Relaxed point defects in Sc11Nb3O24 (P1)

Each is one defect in a periodic cell, named by the atoms that it adds and removes. Nearby atoms may have rearranged, and its site needn't be the most stable one. Unless it was free, the lattice is the bulk crystal's, which may come from another functional.

N in place of one O atom (NNb9O71Sc33, charge +1), loosely relaxed in r2SCAN:
114
Lattice="-5.4418 1.8751 7.3141 -7.893 5.6391 -7.2806 -10.2629 -7.5131 -0.0035" pbc="T T T"
Sc -7.913 5.625 -7.27
Sc -10.809 3.145 -6.747
O -16.708 -0.513 -6.503
Sc -12.856 0.541 -6.012
O -9.003 3.907 -5.889
Sc -15.214 -1.725 -5.653
O -11.109 1.63 -5.304
Nb -7.437 2.963 -5.146
O -11.515 4.229 -5.008
Sc -17.702 0.147 -4.806
O -13.664 -0.725 -4.57
O -13.658 1.988 -4.618
Sc -9.782 5.396 -4.442
O -16.188 1.489 -4.344
O -8.344 1.484 -4.336
O -16.181 -1.124 -3.96
Sc -11.98 2.643 -3.704
O -7.729 4.03 -3.534
O -11.005 -0.885 -3.256
O -18.764 -0.842 -3.32
Sc -14.756 0.364 -3.228
Sc -6.908 0.35 -3.185
O -12.848 -3.219 -2.761
O -18.256 1.724 -2.564
O -10.45 1.793 -2.511
Sc -8.954 -2.154 -2.353
Sc -16.841 -2.149 -2.347
O -12.983 1.061 -2.266
N -10.195 4.909 -2.345
O -15.273 -3.672 -2.213
O -5.13 1.011 -2.238
O -12.771 3.834 -2.168
Sc -11.237 -4.528 -2.072
Sc -16.665 3.018 -2.033
Sc -8.862 3.036 -1.951
Nb -19.085 0.267 -1.694
O -14.921 -1.173 -1.617
O -7.044 -1.181 -1.593
Nb -11.276 0.22 -1.603
Nb -3.439 0.199 -1.591
O -15.533 1.424 -1.557
O -12.643 6.353 -1.577
O -7.669 1.431 -1.535
O -20.057 -1.67 -1.26
Nb -13.81 -2.686 -1.075
O -17.521 -0.728 -0.952
O -9.631 -0.692 -0.964
O -9.732 -3.517 -0.938
O -15.189 4.015 -0.901
O -7.323 3.98 -0.88
Nb -11.585 4.856 -0.881
Sc -13.762 2.429 -0.809
Sc -5.875 2.435 -0.807
O -12.274 -1.361 -0.745
O -4.403 -1.394 -0.645
O -12.3 -3.896 -0.357
O -17.765 3.572 -0.323
O -9.962 3.616 -0.211
Sc -15.745 -0.029 0.006
Sc -7.857 -0.001 0.024
O -19.488 1.006 0.094
O -11.612 1.161 0.107
O -3.763 1.191 0.082
O -14.855 -3.704 0.309
O -6.994 -3.741 0.275
O -12.587 3.693 0.438
Sc -10.818 -2.485 0.469
Sc -18.645 -2.586 0.566
O -14.316 1.375 0.811
O -6.417 1.383 0.829
O -11.776 6.14 0.898
O -14.281 -1.255 1.028
O -6.401 -1.264 1.063
Sc -12.824 -5.006 1.308
O -11.37 -6.503 1.374
O -16.893 -1.813 1.417
O -9.024 -1.79 1.38
O -16.836 0.941 1.411
O -8.956 0.966 1.433
Sc -10.427 2.463 1.378
Sc -4.878 0.147 1.605
Sc -12.783 0.177 1.596
O -11.055 -3.94 1.975
Nb -15.242 -2.626 2.123
Nb -7.416 -2.629 2.077
O -19.424 -1.414 2.097
O -11.534 -1.361 2.104
O -8.645 3.516 2.059
Sc -15.312 1.959 2.537
Sc -7.412 1.967 2.575
O -13.572 -3.526 2.715
O -3.373 1.215 2.703
Sc -17.647 -0.329 2.838
Sc -9.79 -0.294 2.835
O -11.242 1.174 2.778
O -11.197 3.964 2.761
O -16.134 -4.158 2.957
O -5.874 0.736 3.334
O -13.764 0.757 3.35
Sc -11.811 -2.802 3.553
Sc -9.415 4.649 3.634
O -15.573 -1.577 3.739
O -7.646 -1.631 3.731
Sc -14.731 -5.309 4.096
O -8.517 0.895 4.097
O -10.396 -1.309 4.564
O -7.981 3.517 4.772
Sc -6.605 -0.221 4.947
O -12.951 -4.636 5.059
O -12.84 -1.796 5.072
O -15.5 -4.212 5.743
Nb -11.364 -0.831 6.243
O -7.253 1.163 6.404
Sc -13.743 -3.201 6.45

N in place of one O atom (NNb9O71Sc33, charge +3), loosely relaxed in r2SCAN:
114
Lattice="-5.4418 1.8751 7.3141 -7.893 5.6391 -7.2806 -10.2629 -7.5131 -0.0035" pbc="T T T"
Sc -10.745 3.234 -7.063
O -16.706 -0.431 -6.477
Sc -12.894 0.581 -6.101
O -9.22 3.84 -5.759
Sc -15.227 -1.678 -5.708
O -11.154 1.9 -5.285
N -12.049 3.065 -5.252
Nb -7.471 3.015 -5.172
O -13.281 2.403 -4.862
Sc -17.647 0.168 -4.706
O -13.686 -0.602 -4.6
Sc -9.868 0.135 -4.637
O -15.891 1.475 -4.303
O -8.349 1.508 -4.342
Sc -9.615 5.333 -4.309
O -16.166 -1.145 -3.939
O -7.763 4.076 -3.551
O -18.736 -0.95 -3.186
O -11.049 -0.95 -3.214
Sc -6.911 0.376 -3.197
Sc -11.834 2.647 -3.249
Sc -14.753 0.206 -3.063
O -12.832 -3.246 -2.784
O -18.208 1.591 -2.652
O -10.498 4.268 -2.738
O -10.309 1.529 -2.477
O -15.285 -3.669 -2.253
Sc -8.921 -2.188 -2.308
Sc -16.872 -2.125 -2.314
O -12.964 1.104 -2.283
O -5.131 1.04 -2.24
Sc -11.201 -4.555 -2.116
Sc -16.647 2.906 -2.125
O -12.887 3.877 -2.09
Sc -8.865 3.01 -2.014
Nb -3.464 0.227 -1.666
O -7.047 -1.193 -1.58
Nb -19.142 0.213 -1.594
O -12.53 6.367 -1.646
O -14.956 -1.219 -1.513
Nb -11.29 0.095 -1.524
O -15.512 1.364 -1.483
O -7.654 1.445 -1.549
Nb -13.815 -2.775 -1.104
O -15.19 3.958 -0.975
O -9.728 -3.545 -0.919
O -9.659 -0.752 -0.884
O -17.537 -0.708 -0.855
O -7.365 4.013 -0.916
Nb -11.452 4.892 -0.95
Sc -5.913 2.506 -0.846
O -20.139 -1.355 -0.728
O -12.329 -1.423 -0.722
O -4.45 -1.361 -0.726
Sc -13.776 2.41 -0.743
O -12.317 -3.975 -0.357
O -17.72 3.56 -0.415
O -9.954 3.628 -0.321
Sc -7.867 0.061 -0.005
Sc -15.755 -0.027 0.118
O -19.52 1.225 0.063
O -11.689 1.178 0.096
O -3.728 1.161 0.077
O -14.907 -3.675 0.277
O -6.935 -3.658 0.271
O -12.519 3.815 0.38
Sc -10.863 -2.549 0.479
Sc -18.662 -2.45 0.509
O -6.422 1.484 0.821
O -14.34 1.437 0.914
O -11.941 6.239 0.956
O -14.281 -1.207 1.148
O -6.458 -1.113 1.129
Sc -12.761 -5.138 1.315
Sc -10.46 2.506 1.334
O -9.059 -1.829 1.395
O -8.983 0.993 1.403
O -11.273 -6.561 1.467
O -16.879 -1.743 1.451
Sc -4.997 0.258 1.527
O -16.845 1.08 1.456
Sc -12.809 0.196 1.656
O -11.021 -3.988 1.97
Nb -7.448 -2.553 2.018
O -8.7 3.569 1.993
Nb -15.237 -2.623 2.127
O -11.562 -1.386 2.101
O -19.431 -1.335 2.115
Sc -7.464 2.046 2.592
O -13.595 -3.692 2.662
O -3.355 0.955 2.704
Sc -17.692 -0.257 2.834
Sc -9.827 -0.279 2.801
O -11.257 1.202 2.758
O -11.246 3.998 2.753
O -16.164 -4.118 2.994
O -5.897 0.794 3.305
O -13.806 0.811 3.412
Sc -11.821 -2.902 3.548
Sc -9.426 4.69 3.57
O -7.643 -1.608 3.698
O -15.474 -1.622 3.771
Sc -14.684 -5.29 4.025
O -8.579 0.926 4.065
O -10.377 -1.388 4.489
O -7.972 3.499 4.705
Sc -6.521 -0.266 4.895
O -12.916 -4.607 5.005
O -12.823 -1.813 5.044
O -15.457 -4.231 5.715
Nb -11.319 -0.857 6.14
O -7.255 1.072 6.394
Sc -13.696 -3.194 6.459
Sc -15.708 -5.592 7.274

N in place of one O atom (NNb9O71Sc33, atomic moments summing to 0.7 μB), loosely relaxed in r2SCAN:
114
Lattice="-5.4418 1.8751 7.3141 -7.893 5.6391 -7.2806 -10.2629 -7.5131 -0.0035" pbc="T T T"
Sc -10.85 3.12 -6.798
O -16.716 -0.445 -6.473
Sc -12.841 0.566 -5.997
O -9.074 3.819 -5.902
Sc -15.202 -1.7 -5.692
O -11.097 1.639 -5.318
Nb -7.431 3.005 -5.193
O -11.588 4.234 -5.15
Sc -17.724 0.126 -4.724
O -13.654 -0.711 -4.558
O -13.638 2.025 -4.614
Sc -9.823 5.322 -4.51
O -16.186 1.503 -4.311
O -8.321 1.49 -4.312
O -16.184 -1.105 -3.944
Sc -11.895 2.685 -3.711
O -7.759 4.034 -3.552
O -18.862 -0.959 -3.225
O -10.991 -0.975 -3.227
Sc -14.754 0.364 -3.218
Sc -6.89 0.364 -3.216
O -12.843 -3.251 -2.772
N -10.495 4.371 -2.717
O -18.267 1.632 -2.571
O -10.409 1.602 -2.598
Sc -16.869 -2.146 -2.349
Sc -8.985 -2.144 -2.35
O -12.975 1.061 -2.258
O -15.292 -3.671 -2.25
O -5.129 1.039 -2.241
O -12.84 3.858 -2.245
Sc -11.235 -4.551 -2.082
Sc -8.856 2.936 -2.065
Sc -16.684 2.964 -2.067
O -14.916 -1.186 -1.592
O -7.054 -1.189 -1.591
Nb -19.155 0.194 -1.609
Nb -11.306 0.169 -1.599
Nb -3.441 0.183 -1.612
O -12.561 6.356 -1.557
O -15.511 1.414 -1.542
O -7.666 1.405 -1.543
Nb -13.815 -2.724 -1.116
Nb -11.409 4.85 -1.018
O -9.744 -3.521 -0.943
O -17.507 -0.711 -0.932
O -9.653 -0.718 -0.924
O -15.199 3.991 -0.921
O -7.354 3.985 -0.931
Sc -13.742 2.459 -0.806
Sc -5.904 2.456 -0.822
O -20.143 -1.393 -0.687
O -12.306 -1.397 -0.731
O -4.432 -1.407 -0.72
O -12.309 -3.931 -0.364
O -17.771 3.563 -0.347
O -9.902 3.573 -0.324
Sc -10.262 -7.504 0.005
Sc -15.728 -0.005 0.025
Sc -7.862 -0.005 0.026
O -19.487 1.166 0.098
O -11.623 1.169 0.087
O -3.755 1.171 0.08
O -14.876 -3.685 0.281
O -7.005 -3.678 0.264
O -12.508 3.805 0.337
Sc -18.684 -2.523 0.51
Sc -10.824 -2.51 0.485
O -14.301 1.429 0.831
O -6.434 1.426 0.826
O -14.306 -1.202 1.101
O -6.436 -1.203 1.103
O -11.912 6.305 1.131
Sc -12.818 -5.039 1.305
Sc -10.424 2.465 1.331
O -11.355 -6.526 1.394
O -16.907 -1.826 1.409
O -9.041 -1.819 1.399
O -16.824 0.948 1.434
O -8.963 0.96 1.423
Sc -12.787 0.184 1.611
Sc -4.911 0.182 1.606
O -11.06 -3.973 1.981
O -8.672 3.525 2.012
Nb -15.252 -2.622 2.112
Nb -7.394 -2.615 2.097
O -19.425 -1.397 2.128
O -11.557 -1.382 2.104
Sc -15.303 1.99 2.597
Sc -7.437 1.993 2.587
O -13.588 -3.564 2.687
O -11.237 1.174 2.749
O -3.377 1.192 2.714
O -11.208 3.931 2.721
Sc -17.655 -0.338 2.827
Sc -9.795 -0.318 2.816
O -16.147 -4.148 2.97
O -13.758 0.763 3.365
O -5.891 0.767 3.356
Sc -11.821 -2.865 3.572
Sc -9.435 4.634 3.602
O -15.565 -1.605 3.745
O -7.671 -1.606 3.735
Sc -14.727 -5.29 4.089
O -8.57 0.907 4.078
O -10.406 -1.37 4.528
O -7.982 3.493 4.727
O -12.855 -1.799 5.049
Sc -6.544 -0.257 4.965
O -12.956 -4.604 5.052
O -15.492 -4.215 5.75
Nb -11.374 -0.847 6.189
O -7.235 1.165 6.38
Sc -13.73 -3.182 6.472

N in place of one O atom (NNb9O71Sc33, charge +2, atomic moments summing to 0.7 μB), loosely relaxed in r2SCAN:
114
Lattice="-5.4418 1.8751 7.3141 -7.893 5.6391 -7.2806 -10.2629 -7.5131 -0.0035" pbc="T T T"
Sc -10.811 3.136 -6.734
O -16.703 -0.541 -6.522
Sc -12.868 0.552 -6.001
O -8.982 3.913 -5.909
Sc -15.205 -1.726 -5.66
O -11.101 1.634 -5.284
Nb -7.467 2.944 -5.09
O -11.485 4.233 -4.988
Sc -17.697 0.144 -4.831
O -13.68 -0.72 -4.569
O -13.648 2 -4.6
Sc -9.732 5.399 -4.499
O -16.177 1.462 -4.373
O -8.355 1.484 -4.259
O -16.198 -1.163 -3.97
Sc -11.974 2.658 -3.689
O -7.847 4.055 -3.506
O -10.995 -0.873 -3.259
O -18.762 -0.815 -3.333
Sc -14.777 0.337 -3.212
Sc -6.899 0.307 -3.167
O -12.852 -3.2 -2.752
O -18.232 1.752 -2.572
O -10.469 1.822 -2.479
Sc -8.947 -2.156 -2.351
Sc -16.85 -2.17 -2.339
O -13.003 1.034 -2.257
O -5.121 1.008 -2.258
N -10.272 5.062 -2.341
O -15.273 -3.681 -2.204
Sc -11.242 -4.517 -2.056
O -12.783 3.808 -2.112
Sc -8.808 2.936 -1.951
Sc -16.67 3.046 -2.012
Nb -19.072 0.315 -1.713
O -14.964 -1.182 -1.613
O -7.049 -1.183 -1.597
Nb -11.29 0.216 -1.596
Nb -3.427 0.198 -1.6
O -12.628 6.32 -1.592
O -15.568 1.413 -1.548
O -7.658 1.401 -1.52
O -20.208 -1.569 -1.376
Nb -13.822 -2.678 -1.052
Nb -5.925 -2.696 -1.037
O -9.64 -0.699 -0.963
O -9.724 -3.52 -0.93
O -17.603 -0.807 -0.921
O -7.322 3.935 -0.876
O -15.194 4.019 -0.892
Sc -13.802 2.396 -0.812
Sc -5.829 2.4 -0.79
Nb -11.654 4.812 -0.78
O -12.275 -1.346 -0.74
O -4.376 -1.385 -0.648
O -12.298 -3.876 -0.349
O -17.766 3.589 -0.302
O -10.002 3.704 -0.27
Sc -15.775 -0.062 0.027
Sc -7.865 -0.051 0.053
O -19.483 1.019 0.082
O -11.608 1.189 0.101
O -3.772 1.204 0.069
O -6.994 -3.764 0.29
O -14.85 -3.718 0.32
Sc -10.798 -2.471 0.469
O -12.653 3.668 0.503
Sc -18.552 -2.561 0.591
O -14.334 1.341 0.809
O -6.417 1.337 0.827
O -11.796 6.105 0.887
O -14.259 -1.293 0.986
O -6.366 -1.326 1.013
O -11.362 -6.499 1.341
Sc -12.819 -4.995 1.305
O -16.853 -1.773 1.425
O -8.995 -1.753 1.381
O -16.85 0.952 1.409
O -8.961 0.986 1.418
Sc -10.418 2.475 1.36
Sc -4.867 0.13 1.596
Sc -12.775 0.176 1.575
O -11.043 -3.931 1.973
O -8.638 3.526 2.029
Nb -7.407 -2.65 2.088
Nb -15.205 -2.631 2.146
O -19.409 -1.407 2.082
O -11.517 -1.346 2.104
Sc -15.315 1.948 2.531
Sc -7.405 1.965 2.562
O -13.552 -3.519 2.728
O -3.35 1.204 2.698
O -11.196 4.017 2.749
Sc -17.652 -0.309 2.85
Sc -9.787 -0.276 2.836
O -11.236 1.207 2.753
O -16.117 -4.172 2.908
O -13.755 0.739 3.337
O -5.864 0.725 3.324
Sc -11.784 -2.774 3.556
Sc -9.399 4.665 3.634
O -7.636 -1.644 3.734
O -15.562 -1.587 3.752
Sc -14.725 -5.321 4.081
O -8.508 0.901 4.082
O -10.39 -1.28 4.577
O -7.971 3.524 4.753
Sc -6.605 -0.223 4.937
O -12.94 -4.632 5.046
O -12.824 -1.793 5.086
O -15.489 -4.211 5.714
Sc -13.731 -3.201 6.443
O -7.236 1.181 6.378
Sc -5.455 1.871 7.283

N in place of one O atom (NNb9O71Sc33, charge -1), loosely relaxed in r2SCAN:
114
Lattice="-5.4418 1.8751 7.3141 -7.893 5.6391 -7.2806 -10.2629 -7.5131 -0.0035" pbc="T T T"
Sc -10.862 3.129 -6.805
O -16.706 -0.429 -6.475
Sc -12.829 0.588 -5.973
O -9.073 3.803 -5.909
Sc -15.191 -1.688 -5.698
O -11.095 1.66 -5.307
Nb -7.408 2.99 -5.251
O -11.602 4.257 -5.215
Sc -17.717 0.122 -4.718
O -13.635 2.05 -4.6
O -13.644 -0.7 -4.55
Sc -9.812 5.296 -4.492
O -16.186 1.511 -4.306
O -8.316 1.502 -4.292
O -16.166 -1.086 -3.938
Sc -11.84 2.791 -3.701
O -7.688 4.017 -3.574
O -18.846 -0.959 -3.22
O -10.989 -0.987 -3.22
Sc -14.751 0.374 -3.21
Sc -6.886 0.379 -3.217
O -12.834 -3.253 -2.771
N -10.444 4.256 -2.783
O -18.275 1.628 -2.564
O -10.403 1.577 -2.594
Sc -16.865 -2.151 -2.365
O -15.28 -3.671 -2.252
Sc -8.996 -2.139 -2.346
O -12.993 1.03 -2.219
O -5.121 1.048 -2.236
O -12.942 3.816 -2.243
Sc -11.234 -4.56 -2.082
Sc -16.705 2.964 -2.064
Sc -8.832 2.959 -2.117
O -14.914 -1.187 -1.582
O -7.062 -1.188 -1.592
Nb -19.166 0.175 -1.587
Nb -11.312 0.178 -1.601
Nb -3.438 0.179 -1.616
O -12.528 6.328 -1.573
O -15.526 1.416 -1.536
O -7.651 1.405 -1.537
Nb -11.315 4.768 -1.21
Nb -13.807 -2.723 -1.115
O -9.749 -3.528 -0.943
O -17.507 -0.71 -0.923
O -9.657 -0.731 -0.916
O -15.228 3.988 -0.912
O -7.345 3.997 -0.938
Sc -13.757 2.475 -0.8
Sc -5.905 2.463 -0.825
O -20.16 -1.363 -0.658
O -12.302 -1.417 -0.72
O -4.443 -1.401 -0.744
O -12.31 -3.95 -0.361
O -17.786 3.573 -0.338
O -9.881 3.555 -0.34
Sc -15.725 0.002 0.032
Sc -7.87 0.006 0.019
Sc -13.315 7.502 0.04
O -11.613 1.149 0.101
O -19.47 1.194 0.101
O -3.752 1.173 0.082
O -14.877 -3.678 0.281
O -7.02 -3.662 0.265
O -12.459 3.803 0.321
Sc -18.694 -2.518 0.498
Sc -10.821 -2.509 0.489
O -14.303 1.436 0.847
O -6.437 1.443 0.829
O -14.31 -1.196 1.116
O -6.445 -1.188 1.103
O -11.933 6.368 1.216
Sc -12.803 -5.057 1.312
Sc -10.436 2.476 1.319
O -11.342 -6.544 1.397
O -16.909 -1.83 1.414
O -9.048 -1.825 1.41
O -16.821 0.957 1.442
O -8.965 0.962 1.424
Sc -12.789 0.186 1.623
Sc -4.917 0.198 1.603
O -11.057 -3.981 1.984
O -8.67 3.531 2.004
Nb -15.252 -2.629 2.112
Nb -7.384 -2.605 2.113
O -19.419 -1.389 2.13
O -11.564 -1.388 2.11
Sc -15.303 2.009 2.616
Sc -7.444 1.997 2.589
O -13.584 -3.569 2.678
O -11.24 1.174 2.75
O -3.368 1.181 2.728
O -11.196 3.917 2.721
Sc -17.651 -0.335 2.829
Sc -9.797 -0.322 2.813
O -16.142 -4.153 2.978
O -13.761 0.771 3.374
O -5.902 0.762 3.357
Sc -11.822 -2.88 3.582
Sc -9.434 4.634 3.597
O -15.56 -1.614 3.747
O -7.7 -1.588 3.739
Sc -14.727 -5.31 4.105
O -8.594 0.925 4.069
O -10.417 -1.371 4.528
O -7.979 3.493 4.72
O -12.861 -1.796 5.045
Sc -6.522 -0.279 4.978
O -12.955 -4.597 5.05
O -15.49 -4.225 5.753
Nb -11.387 -0.844 6.187
O -7.229 1.164 6.376
Sc -13.728 -3.178 6.471

Cu in place of one Sc atom (CuNb9O72Sc32, charge -2), loosely relaxed in r2SCAN:
114
Lattice="-5.4418 1.8751 7.3141 -7.893 5.6391 -7.2806 -10.2629 -7.5131 -0.0035" pbc="T T T"
Sc -10.793 3.183 -6.884
O -16.722 -0.475 -6.48
Sc -12.824 0.616 -5.978
O -9.032 3.844 -5.892
Sc -15.183 -1.692 -5.693
O -11.053 1.677 -5.349
Nb -7.391 3.018 -5.183
O -11.558 4.283 -5.219
Sc -17.718 0.113 -4.722
O -13.646 -0.683 -4.564
O -13.604 2.1 -4.581
Sc -9.817 5.337 -4.481
O -16.149 1.454 -4.365
O -8.307 1.516 -4.28
O -16.17 -1.12 -3.937
Sc -11.785 2.815 -3.769
O -7.662 4.035 -3.542
O -10.998 -0.957 -3.241
O -18.853 -0.948 -3.234
Sc -14.758 0.363 -3.21
Sc -6.862 0.383 -3.199
O -12.823 -3.236 -2.76
O -10.356 4.289 -2.785
O -18.257 1.63 -2.567
O -10.407 1.627 -2.601
Sc -8.995 -2.139 -2.353
Sc -16.817 -2.148 -2.316
O -15.262 -3.656 -2.225
O -13.012 0.98 -2.21
O -5.135 1.126 -2.25
O -12.71 3.718 -2.182
Sc -11.239 -4.569 -2.084
Sc -16.708 3.008 -2.056
Sc -8.804 2.967 -2.072
O -14.9 -1.168 -1.587
O -7.058 -1.182 -1.601
Nb -19.164 0.164 -1.588
Nb -11.309 0.206 -1.618
Nb -3.432 0.153 -1.607
O -15.523 1.443 -1.554
O -7.655 1.408 -1.519
O -12.36 6.355 -1.515
Nb -13.79 -2.704 -1.098
Nb -11.404 4.761 -1.105
O -9.645 -0.702 -0.97
O -15.186 4.006 -0.966
O -9.757 -3.538 -0.946
O -17.465 -0.67 -0.949
O -7.33 3.992 -0.913
Sc -5.842 2.417 -0.768
Sc -13.767 2.5 -0.827
O -20.071 -1.424 -0.691
O -12.277 -1.412 -0.71
O -4.446 -1.399 -0.748
O -12.316 -3.959 -0.357
O -9.895 3.543 -0.343
O -17.77 3.602 -0.333
Sc -15.711 0.035 0.022
Sc -7.882 -0.012 0.032
Sc -13.351 7.455 0.044
O -19.462 1.177 0.103
O -11.601 1.16 0.092
O -3.895 1.247 0.093
O -7.01 -3.707 0.267
O -14.88 -3.645 0.295
O -12.478 3.83 0.338
Sc -18.68 -2.549 0.53
Sc -10.822 -2.522 0.494
O -14.284 1.456 0.834
O -6.485 1.429 0.878
O -14.316 -1.183 1.105
O -6.423 -1.22 1.068
O -11.876 6.307 1.159
Sc -12.84 -5.058 1.306
O -9.029 -1.809 1.299
Sc -10.41 2.445 1.336
O -11.359 -6.536 1.402
O -16.91 -1.813 1.419
O -8.977 0.942 1.431
O -16.817 0.974 1.434
Sc -12.781 0.186 1.618
Sc -4.96 0.207 1.654
O -11.052 -3.984 1.988
O -8.669 3.518 2.021
Nb -15.251 -2.63 2.122
Nb -7.403 -2.606 2.105
O -19.418 -1.393 2.148
O -11.549 -1.394 2.115
Sc -15.292 2.013 2.598
O -13.567 -3.529 2.652
O -11.264 1.172 2.74
Sc -7.454 1.974 2.661
O -11.189 3.92 2.707
Sc -9.785 -0.361 2.812
Sc -17.651 -0.329 2.826
O -3.381 1.192 2.75
O -16.127 -4.159 2.98
O -5.928 0.739 3.427
O -13.768 0.769 3.365
Sc -11.822 -2.891 3.603
O -7.912 -1.578 3.634
Sc -9.435 4.608 3.639
O -15.571 -1.603 3.749
O -8.776 1.025 4.042
Sc -14.787 -5.386 4.161
O -10.461 -1.367 4.546
O -7.969 3.495 4.72
Cu -6.598 -0.456 4.819
O -12.948 -4.592 5.043
O -12.883 -1.799 5.057
O -15.51 -4.245 5.768
Nb -11.403 -0.84 6.207
Sc -13.743 -3.2 6.467
O -7.315 1.284 6.496

Cu in place of one Sc atom (CuNb9O72Sc32, atomic moments summing to 1.9 μB), loosely relaxed in r2SCAN:
114
Lattice="-5.4418 1.8751 7.3141 -7.893 5.6391 -7.2806 -10.2629 -7.5131 -0.0035" pbc="T T T"
Sc -10.898 3.083 -6.755
O -16.718 -0.468 -6.5
Cu -12.712 0.451 -6.05
O -9.103 3.776 -5.86
Sc -15.17 -1.678 -5.751
O -11.173 1.582 -5.28
Nb -7.425 3.012 -5.188
O -11.594 4.22 -5.135
Sc -17.714 0.094 -4.726
O -13.57 -0.637 -4.645
O -13.684 2.123 -4.517
O -16.199 1.48 -4.375
O -8.316 1.472 -4.363
Sc -9.819 5.288 -4.448
O -16.119 -1.116 -3.981
Sc -11.895 2.73 -3.657
O -7.73 4.039 -3.56
Sc -14.699 0.425 -3.286
O -18.824 -0.963 -3.208
O -10.976 -0.961 -3.235
Sc -6.885 0.363 -3.219
O -12.843 -3.211 -2.739
O -10.449 4.302 -2.707
O -18.256 1.63 -2.566
O -10.394 1.639 -2.575
Sc -16.833 -2.129 -2.367
Sc -8.979 -2.143 -2.357
O -15.277 -3.662 -2.214
O -5.125 1.026 -2.217
O -12.958 1.07 -2.239
O -12.895 3.865 -2.202
Sc -11.256 -4.521 -2.064
Sc -16.735 2.979 -2.018
Sc -8.852 2.992 -2.04
O -14.88 -1.161 -1.649
O -7.05 -1.171 -1.614
Nb -19.144 0.19 -1.585
Nb -11.277 0.184 -1.593
Nb -3.429 0.187 -1.595
O -15.503 1.428 -1.588
O -7.666 1.43 -1.552
O -12.508 6.355 -1.592
Nb -13.818 -2.688 -1.044
Nb -5.968 -2.694 -1.048
O -9.618 -0.689 -0.956
Nb -11.422 4.831 -1.043
O -9.773 -3.505 -0.946
O -17.475 -0.707 -0.935
O -15.246 3.992 -0.896
O -7.353 4.013 -0.93
Sc -13.772 2.475 -0.821
Sc -5.916 2.458 -0.824
O -20.138 -1.357 -0.663
O -12.257 -1.39 -0.71
O -4.399 -1.431 -0.708
O -12.326 -3.93 -0.329
O -9.917 3.604 -0.309
O -17.835 3.527 -0.236
Sc -15.686 -0.003 -0.044
Sc -7.868 -0.004 0.03
O -3.73 1.147 0.112
O -19.421 1.229 0.11
O -11.584 1.162 0.106
O -14.898 -3.71 0.301
O -7.135 -3.622 0.257
O -12.489 3.812 0.311
Sc -18.681 -2.507 0.522
Sc -10.813 -2.513 0.525
O -14.291 1.397 0.812
O -6.429 1.412 0.824
O -14.277 -1.279 0.987
O -6.418 -1.239 1.035
O -11.903 6.268 1.053
Sc -12.797 -5.068 1.335
O -11.346 -6.58 1.424
O -16.908 -1.817 1.434
O -9.054 -1.76 1.402
O -16.796 0.926 1.399
O -8.953 0.969 1.445
Sc -10.408 2.46 1.35
Sc -12.761 0.163 1.599
Sc -4.911 0.161 1.61
O -11.059 -3.998 2
O -8.666 3.542 2.023
Nb -15.253 -2.635 2.113
Nb -7.395 -2.636 2.098
O -11.563 -1.401 2.148
O -19.422 -1.369 2.151
Sc -15.296 1.974 2.588
Sc -7.437 1.988 2.581
O -13.594 -3.584 2.713
O -11.208 3.936 2.74
Sc -17.641 -0.338 2.849
O -11.232 1.168 2.754
O -3.359 1.16 2.753
O -16.147 -4.157 2.945
Sc -9.77 -0.343 2.857
O -13.757 0.742 3.341
O -5.894 0.755 3.354
Sc -11.822 -2.875 3.618
Sc -9.428 4.659 3.622
O -15.562 -1.601 3.735
O -7.768 -1.592 3.74
Sc -14.72 -5.279 4.086
O -8.559 0.925 4.088
O -10.429 -1.356 4.599
O -7.988 3.516 4.747
Sc -6.597 -0.268 4.949
O -12.943 -4.602 5.072
O -12.87 -1.794 5.061
O -15.502 -4.205 5.734
O -7.204 1.171 6.367
Sc -13.75 -3.159 6.463
Sc -15.698 -5.627 7.296
